Relaxed crystal structures

LiSiBO4 (C2221), relaxed in r2SCAN:
{"group": "C222_1", "cell": {"a": 6.443, "b": 6.711, "c": 12.149}, "sites": [["Si", "4a", 0.0756, 0, 0], ["Si", "4b", 0, 0.5659, 0.25], ["B", "8c", 0.7529, 0.8189, 0.1228], ["Li", "8c", 0.8313, 0.2311, 0.1306], ["O", "8c", 0.9264, 0.9594, 0.1055], ["O", "8c", 0.2198, 0.1941, 0.0239], ["O", "8c", 0.5588, 0.9288, 0.1444], ["O", "8c", 0.7964, 0.6976, 0.2216]]}

LiSiBO4 (Pc), relaxed in r2SCAN:
{"group": "Pn", "cell": {"a": 4.584, "b": 4.715, "c": 6.066, "beta": 89.84}, "sites": [["Si", "2a", 0, 0.8173, 0.125], ["B", "2a", 1.0018, 0.3163, 0.3745], ["Li", "2a", 0.4903, 0.6644, 0.3717], ["O", "2a", 0.346, 0.7771, 0.0736], ["O", "2a", 0.8183, 0.7071, 0.9126], ["O", "2a", 0.9257, 0.1465, 0.1768], ["O", "2a", 0.9195, 0.6164, 0.3347]]}

LiSiBO4 (C2221), relaxed in r2SCAN:
{"group": "C222_1", "cell": {"a": 6.407, "b": 6.635, "c": 12.435}, "sites": [["Si", "4a", 0.0643, 0, 0], ["Si", "4b", 0, 0.5585, 0.25], ["B", "8c", 0.7535, 0.8113, 0.1244], ["Li", "4a", 0.4706, 0, 0], ["Li", "4b", 0, 0.0851, 0.25], ["O", "8c", 0.9295, 0.9495, 0.107], ["O", "8c", 0.2227, 0.1855, 0.0287], ["O", "8c", 0.5597, 0.9253, 0.1443], ["O", "8c", 0.793, 0.6882, 0.2202]]}
